Relaxed surfaces of Li3NiMn3O8 (P-1)

Miller indices refer to the conventional cell with roughly a = 5.8 Å, b = 5.9 Å, c = 5.9 Å, alpha = 119.5°, beta = 118.9°, gamma = 90.3°. A slab's termination, or an adsorbate's site, needn't be the most stable one. Unless it was free, the lattice is the bulk crystal's, which may come from another functional.

A (01-1) slab (12 Li, 12 Mn, 4 Ni and 32 O atoms, net moment 32 μB), relaxed in r2SCAN+U with the first 19 atoms held:
60
Lattice="5.9037 0 0 -0.4019 9.9898 0 0 0 23.808" pbc="T T F"
Li 0.327 3.126 6.24
Li 2.986 8.272 6.229
Li 4.491 5.769 6.307
O 4.732 4.02 7.083
O 0.045 6.539 7.224
O 2.897 6.574 7.201
O 1.547 8.951 7.152
O 0.07 1.607 7.272
O 3.227 1.567 7.261
O 1.52 4.173 7.279
O 4.259 9.169 7.262
Mn 4.568 2.401 8.247
Mn 1.421 7.42 8.248
Mn -0.133 9.923 8.167
Mn 2.798 9.947 8.226
Ni 1.631 2.407 8.288
Mn 0.064 4.919 8.255
Mn 2.985 4.918 8.262
Ni 4.374 7.435 8.319
O 1.735 0.628 9.218
O 4.491 5.626 9.227
O 4.437 0.852 9.346
O 3.172 3.29 9.278
O 0.024 3.351 9.298
O 1.301 5.836 9.345
O 0.043 8.278 9.254
O 2.763 8.329 9.289
Li 3.044 1.651 10.619
Li 4.446 4.103 10.61
Li -0.079 6.61 10.643
Li 1.288 9.107 10.602
Li 4.227 9.136 10.645
Li 1.435 4.139 10.665
O 1.662 2.398 11.913
O 2.909 4.89 11.949
O 4.425 7.447 11.894
O -0.198 4.965 11.963
O 1.202 7.594 12.045
O -0.244 9.903 11.996
O 2.552 9.949 12.006
O 4.365 2.583 12.05
Mn 1.542 0.823 12.982
Ni 4.469 0.832 13.034
Mn -0.076 3.321 13.033
Mn 2.918 3.336 13.024
Mn 4.27 5.803 12.952
Mn -0.228 8.296 13.02
Mn 2.691 8.308 13.036
Ni 1.325 5.806 13.067
O 1.411 4.025 13.993
O 4.182 4.285 14.041
O 2.895 6.671 13.958
O 5.593 6.683 14.029
O 0.166 1.646 14.073
O 2.856 1.701 14.055
O 4.204 9.015 14.103
O 1.012 9.272 14.117
Li 5.867 0.048 15.005
Li 1.535 2.562 15.076
Li 4.188 7.325 15.072

A (01-1) slab with H added as an adsorbate (1 H, 12 Li, 12 Mn, 4 Ni and 32 O atoms, net moment 33 μB), relaxed in r2SCAN+U with the first 19 atoms held:
61
Lattice="5.9037 0 0 -0.4019 9.9898 0 0 0 23.808" pbc="T T F"
Li 0.327 3.126 6.24
Li 2.986 8.272 6.229
Li 4.491 5.769 6.307
O 4.732 4.02 7.083
O 0.045 6.539 7.224
O 2.897 6.574 7.201
O 1.547 8.951 7.152
O 0.07 1.607 7.272
O 3.227 1.567 7.261
O 1.52 4.173 7.279
O 4.259 9.169 7.262
Mn 4.568 2.401 8.247
Mn 1.421 7.42 8.248
Mn -0.133 9.923 8.167
Mn 2.798 9.947 8.226
Ni 1.631 2.407 8.288
Mn 0.064 4.919 8.255
Mn 2.985 4.918 8.262
Ni 4.374 7.435 8.319
O 1.739 0.63 9.229
O 4.484 5.628 9.22
O 4.442 0.852 9.342
O 3.173 3.285 9.284
O 0.02 3.354 9.302
O 1.298 5.836 9.347
O 0.049 8.279 9.253
O 2.761 8.325 9.283
Li 3.098 1.58 10.628
Li 4.398 4.137 10.598
Li -0.12 6.638 10.64
Li 1.343 9.058 10.593
Li 1.359 4.197 10.667
Li 4.154 9.221 10.734
O 5.64 5.059 11.886
O 4.362 7.438 11.928
O 2.843 4.855 11.971
O 2.652 9.87 11.953
O 1.395 2.48 12.059
O 4.263 2.514 12.117
O 1.132 7.617 12.065
O -0.369 9.933 12.106
Mn 4.234 5.806 12.922
Mn 1.485 0.775 13
Mn 5.749 3.325 13.019
Mn 2.65 8.283 13.039
Mn 2.815 3.328 13.08
Ni 1.252 5.802 13.058
Mn -0.292 8.295 13.074
Ni 4.364 0.797 13.176
O 1.314 4.034 14.046
O 4.247 4.198 13.994
O 2.837 6.618 13.959
O 5.532 6.655 14.041
O 2.728 1.732 14.144
O 4.137 8.965 14.178
O 0.937 9.252 14.175
O 5.589 1.702 14.838
Li 4.105 7.263 15.087
H 4.81 2.179 15.151
Li 1.374 2.571 15.184
Li 5.414 9.887 15.18

A (01-1) slab with H added as an adsorbate (1 H, 12 Li, 12 Mn, 4 Ni and 32 O atoms, net moment 33 μB), relaxed in r2SCAN+U with the first 19 atoms held:
61
Lattice="5.9037 0 0 -0.4019 9.9898 0 0 0 23.808" pbc="T T F"
Li 1.534 2.548 6.236
Li 4.185 7.338 6.229
Li 5.86 0.041 6.315
O 0.161 1.636 7.245
O 4.175 4.256 7.242
O 4.202 9.014 7.23
O 1.002 9.259 7.201
O 2.857 1.687 7.259
O 1.411 4.013 7.315
O 2.888 6.671 7.329
O 5.598 6.686 7.26
Ni 1.325 5.801 8.231
Mn 1.539 0.816 8.333
Ni 4.469 0.828 8.296
Mn -0.074 3.311 8.28
Mn 2.92 3.328 8.281
Mn 4.268 5.787 8.319
Mn -0.229 8.279 8.3
Mn 2.686 8.3 8.274
O 4.364 2.583 9.267
O 2.914 4.887 9.344
O 5.698 4.963 9.335
O 1.2 7.575 9.272
O -0.241 9.893 9.318
O 2.541 9.94 9.308
O 1.666 2.393 9.403
O 4.417 7.411 9.398
Li -0.065 6.632 10.638
Li 3.064 1.587 10.673
Li 1.485 4.127 10.67
Li 4.446 4.087 10.686
Li 4.281 9.018 10.731
Li 1.215 9.14 10.687
O -0.168 8.357 11.935
O 4.427 0.841 11.982
O 0.043 3.346 12.027
O 3.189 3.268 12.037
O 1.362 5.769 12.015
O 1.743 0.591 12.093
O 2.794 8.284 12.062
O 4.477 5.618 12.173
Ni 1.645 2.373 13.006
Mn 1.381 7.437 13.024
Ni 4.382 7.418 13.027
Mn 4.577 2.367 13.067
Mn 0.092 4.89 13.09
Mn 3.03 4.857 13.115
Mn -0.159 9.889 13.116
Mn 2.788 9.913 13.111
O 0.086 1.575 14.028
O 3.228 1.558 14.058
O 1.553 4.151 14.089
O 0.072 6.5 14.139
O 4.25 9.134 14.079
O 1.555 8.943 14.191
O 4.765 3.966 14.257
O 3.068 6.378 14.689
H 2.204 6.053 14.986
Li 0.353 3.037 15.075
Li 4.713 5.638 15.185
Li 3.008 8.333 15.175

A (01-1) slab with H added as an adsorbate (1 H, 12 Li, 12 Mn, 4 Ni and 32 O atoms, net moment 33 μB), relaxed in r2SCAN+U with the first 19 atoms held:
61
Lattice="5.9037 0 0 -0.4019 9.9898 0 0 0 23.808" pbc="T T F"
Li 0.327 3.126 6.24
Li 2.986 8.272 6.229
Li 4.491 5.769 6.307
O 4.732 4.02 7.083
O 0.045 6.539 7.224
O 2.897 6.574 7.201
O 1.547 8.951 7.152
O 0.07 1.607 7.272
O 3.227 1.567 7.261
O 1.52 4.173 7.279
O 4.259 9.169 7.262
Mn 4.568 2.401 8.247
Mn 1.421 7.42 8.248
Mn -0.133 9.923 8.167
Mn 2.798 9.947 8.226
Ni 1.631 2.407 8.288
Mn 0.064 4.919 8.255
Mn 2.985 4.918 8.262
Ni 4.374 7.435 8.319
O 1.736 0.63 9.22
O 4.49 5.625 9.234
O 0.047 8.281 9.246
O 4.437 0.854 9.348
O 0.022 3.349 9.3
O 3.174 3.286 9.28
O 1.298 5.836 9.349
O 2.759 8.33 9.282
Li 3.024 1.636 10.615
Li 4.446 4.064 10.621
Li -0.09 6.682 10.62
Li 1.3 9.105 10.592
Li 4.248 9.179 10.639
Li 1.412 4.166 10.692
O 4.429 7.615 11.796
O 1.652 2.388 11.941
O 2.869 4.8 12.006
O -0.187 4.871 12.008
O 1.195 7.576 12.02
O -0.238 9.932 11.988
O 2.528 9.949 12.001
O 4.341 2.571 12.109
Mn 4.253 5.815 12.895
Mn 1.525 0.777 12.996
Ni 4.448 0.805 13.048
Mn -0.239 8.299 12.982
Mn 2.692 8.285 13.001
Mn -0.067 3.275 13.065
Mn 2.862 3.256 13.062
Ni 1.309 5.786 13.088
O 2.88 6.661 13.967
O 5.592 6.705 14.004
O 0.142 1.614 14.094
O 2.826 1.637 14.089
O 1.411 3.978 14.07
O 4.193 9.017 14.085
O 1.009 9.251 14.116
O 4.137 4.027 14.313
Li 5.859 0.005 15.002
H 3.672 4.454 15.037
Li 4.193 7.381 15.011
Li 1.489 2.46 15.101

A (01-1) slab with H added as an adsorbate (1 H, 12 Li, 12 Mn, 4 Ni and 32 O atoms, net moment 33 μB), relaxed in r2SCAN+U with the first 19 atoms held:
61
Lattice="5.9037 0 0 -0.4019 9.9898 0 0 0 23.808" pbc="T T F"
Li 1.534 2.548 6.236
Li 4.185 7.338 6.229
Li 5.86 0.041 6.315
O 0.161 1.636 7.245
O 4.175 4.256 7.242
O 4.202 9.014 7.23
O 1.002 9.259 7.201
O 2.857 1.687 7.259
O 1.411 4.013 7.315
O 2.888 6.671 7.329
O 5.598 6.686 7.26
Ni 1.325 5.801 8.231
Mn 1.539 0.816 8.333
Ni 4.469 0.828 8.296
Mn -0.074 3.311 8.28
Mn 2.92 3.328 8.281
Mn 4.268 5.787 8.319
Mn -0.229 8.279 8.3
Mn 2.686 8.3 8.274
O 4.362 2.58 9.268
O 2.913 4.892 9.331
O 5.695 4.957 9.323
O 1.204 7.577 9.268
O -0.241 9.89 9.328
O 2.548 9.939 9.32
O 1.661 2.386 9.395
O 4.424 7.42 9.409
Li -0.061 6.563 10.649
Li 3.067 1.65 10.682
Li 1.523 4.016 10.702
Li 4.406 4.124 10.675
Li 1.292 9.094 10.712
Li 4.233 9.137 10.669
O 2.999 3.377 11.9
O 4.514 0.776 12.019
O 1.299 5.842 11.988
O 1.743 0.6 12.15
O 0.045 3.301 12.073
O 4.516 5.598 12.08
O 0.07 8.25 12.07
O 2.779 8.307 12.052
Ni 1.666 2.404 13.044
Mn 4.535 2.436 13.048
Mn 2.975 4.913 13.016
Ni 4.399 7.403 12.983
Mn 0.076 4.907 13.081
Mn 1.441 7.396 13.093
Mn 2.834 9.914 13.124
Mn -0.114 9.873 13.161
O 3.247 1.543 14.08
O 1.533 4.173 14.058
O 0.051 6.529 14.105
O 2.922 6.554 14.118
O 4.298 9.132 14.08
O 1.583 8.926 14.214
O 4.746 4.022 14.264
O 0.477 1.431 14.491
H 1.243 1.073 14.968
Li 4.473 5.75 14.999
Li 0.329 3.225 15.121
Li 3.031 8.211 15.097

A (01-1) slab with H added as an adsorbate (1 H, 12 Li, 12 Mn, 4 Ni and 32 O atoms, net moment 33 μB), relaxed in r2SCAN+U with the first 19 atoms held:
61
Lattice="5.9037 0 0 -0.4019 9.9898 0 0 0 23.808" pbc="T T F"
Li 1.534 2.548 6.236
Li 4.185 7.338 6.229
Li 5.86 0.041 6.315
O 0.161 1.636 7.245
O 4.175 4.256 7.242
O 4.202 9.014 7.23
O 1.002 9.259 7.201
O 2.857 1.687 7.259
O 1.411 4.013 7.315
O 2.888 6.671 7.329
O 5.598 6.686 7.26
Ni 1.325 5.801 8.231
Mn 1.539 0.816 8.333
Ni 4.469 0.828 8.296
Mn -0.074 3.311 8.28
Mn 2.92 3.328 8.281
Mn 4.268 5.787 8.319
Mn -0.229 8.279 8.3
Mn 2.686 8.3 8.274
O 4.365 2.581 9.268
O 2.913 4.887 9.34
O 5.699 4.964 9.317
O 1.201 7.577 9.27
O -0.242 9.889 9.329
O 2.544 9.937 9.313
O 1.665 2.388 9.398
O 4.421 7.42 9.407
Li 1.476 4.132 10.648
Li 3.052 1.607 10.686
Li 4.475 4.11 10.686
Li -0.085 6.587 10.66
Li 1.245 9.1 10.706
Li 4.206 9.16 10.665
O 0.129 3.444 11.934
O 4.366 0.695 11.964
O 3.166 3.254 12.026
O 1.313 5.848 11.981
O 2.737 8.288 12.047
O 1.703 0.582 12.126
O 4.491 5.613 12.083
O 0.026 8.254 12.094
Ni 1.583 2.409 12.979
Mn 4.599 2.406 12.984
Ni 4.367 7.399 13.002
Mn 0.075 4.921 13.059
Mn 2.998 4.885 13.061
Mn 1.396 7.378 13.103
Mn 2.751 9.832 13.085
Mn -0.178 9.891 13.173
O 0.045 1.601 14.028
O 1.532 4.149 14.04
O 0.037 6.535 14.114
O 2.894 6.54 14.129
O 4.21 9.131 14.102
O 3.052 1.475 14.168
O 1.52 8.904 14.22
O 4.746 4.083 14.262
Li 0.294 3.153 15.028
Li 4.497 5.77 15.021
H 3.163 1.329 15.11
Li 2.958 8.173 15.095

A (01-1) slab with H added as an adsorbate (1 H, 12 Li, 12 Mn, 4 Ni and 32 O atoms, net moment 33 μB), relaxed in r2SCAN+U with the first 19 atoms held:
61
Lattice="5.9037 0 0 -0.4019 9.9898 0 0 0 23.808" pbc="T T F"
Li 1.534 2.548 6.236
Li 4.185 7.338 6.229
Li 5.86 0.041 6.315
O 0.161 1.636 7.245
O 4.175 4.256 7.242
O 4.202 9.014 7.23
O 1.002 9.259 7.201
O 2.857 1.687 7.259
O 1.411 4.013 7.315
O 2.888 6.671 7.329
O 5.598 6.686 7.26
Ni 1.325 5.801 8.231
Mn 1.539 0.816 8.333
Ni 4.469 0.828 8.296
Mn -0.074 3.311 8.28
Mn 2.92 3.328 8.281
Mn 4.268 5.787 8.319
Mn -0.229 8.279 8.3
Mn 2.686 8.3 8.274
O 4.362 2.583 9.268
O 2.912 4.889 9.347
O 5.698 4.956 9.337
O 1.204 7.574 9.27
O -0.241 9.888 9.323
O 2.541 9.947 9.296
O 1.66 2.396 9.401
O 4.425 7.409 9.401
Li 1.411 4.123 10.649
Li 3.046 1.612 10.671
Li 4.416 4.098 10.687
Li -0.092 6.594 10.669
Li 1.335 9.095 10.7
Li 4.304 9.103 10.689
O 4.444 0.863 11.945
O 2.935 8.414 11.907
O -0.006 3.349 12.03
O 3.136 3.283 12.031
O 1.225 5.755 12.032
O 1.734 0.594 12.07
O 0.005 8.236 12.052
O 4.471 5.606 12.183
Ni 1.615 2.364 13.008
Mn 1.468 7.412 12.986
Ni 4.34 7.433 12.994
Mn 2.817 9.914 13.044
Mn 4.53 2.359 13.066
Mn 0.007 4.825 13.129
Mn 2.927 4.88 13.058
Mn -0.122 9.88 13.138
O 3.201 1.541 14.039
O 0.055 1.566 14.017
O 4.275 9.147 14.049
O 1.477 4.112 14.091
O 1.583 8.933 14.128
O 2.86 6.518 14.168
O 4.672 3.907 14.266
O -0.133 6.32 14.479
H 0.698 6.311 14.972
Li 0.285 3.021 15.093
Li 4.198 5.529 15.131
Li 3.016 8.269 15.064

A (01-1) slab with H added as an adsorbate (1 H, 12 Li, 12 Mn, 4 Ni and 32 O atoms, net moment 33 μB), relaxed in r2SCAN+U with the first 19 atoms held:
61
Lattice="5.9037 0 0 -0.4019 9.9898 0 0 0 23.808" pbc="T T F"
Li 1.534 2.548 6.236
Li 4.185 7.338 6.229
Li 5.86 0.041 6.315
O 0.161 1.636 7.245
O 4.175 4.256 7.242
O 4.202 9.014 7.23
O 1.002 9.259 7.201
O 2.857 1.687 7.259
O 1.411 4.013 7.315
O 2.888 6.671 7.329
O 5.598 6.686 7.26
Ni 1.325 5.801 8.231
Mn 1.539 0.816 8.333
Ni 4.469 0.828 8.296
Mn -0.074 3.311 8.28
Mn 2.92 3.328 8.281
Mn 4.268 5.787 8.319
Mn -0.229 8.279 8.3
Mn 2.686 8.3 8.274
O 4.365 2.581 9.268
O 2.914 4.887 9.341
O 5.697 4.964 9.317
O 1.201 7.577 9.269
O -0.241 9.888 9.329
O 2.543 9.938 9.311
O 1.667 2.387 9.399
O 4.421 7.42 9.407
Li 3.05 1.591 10.68
Li 1.487 4.128 10.661
Li 4.466 4.121 10.682
Li -0.08 6.585 10.662
Li 1.249 9.1 10.705
Li 4.215 9.152 10.662
O 4.375 0.676 11.942
O 0.122 3.44 11.947
O 3.171 3.261 12.022
O 1.318 5.846 11.988
O 2.741 8.285 12.045
O 1.712 0.588 12.122
O 4.497 5.616 12.09
O 0.033 8.255 12.093
Ni 1.591 2.415 12.981
Mn 4.608 2.407 12.96
Ni 4.374 7.402 13.005
Mn 0.077 4.927 13.072
Mn 3.008 4.886 13.075
Mn 1.403 7.382 13.104
Mn 2.762 9.833 13.074
Mn -0.169 9.894 13.166
O 0.046 1.605 14.016
O 1.537 4.149 14.045
O 3.085 1.487 14.148
O 0.044 6.541 14.119
O 2.9 6.546 14.132
O 4.219 9.136 14.097
O 1.526 8.911 14.214
O 4.749 4.101 14.276
Li 0.291 3.155 15.029
Li 4.504 5.785 15.034
H 3.277 1.366 15.079
Li 2.961 8.185 15.094
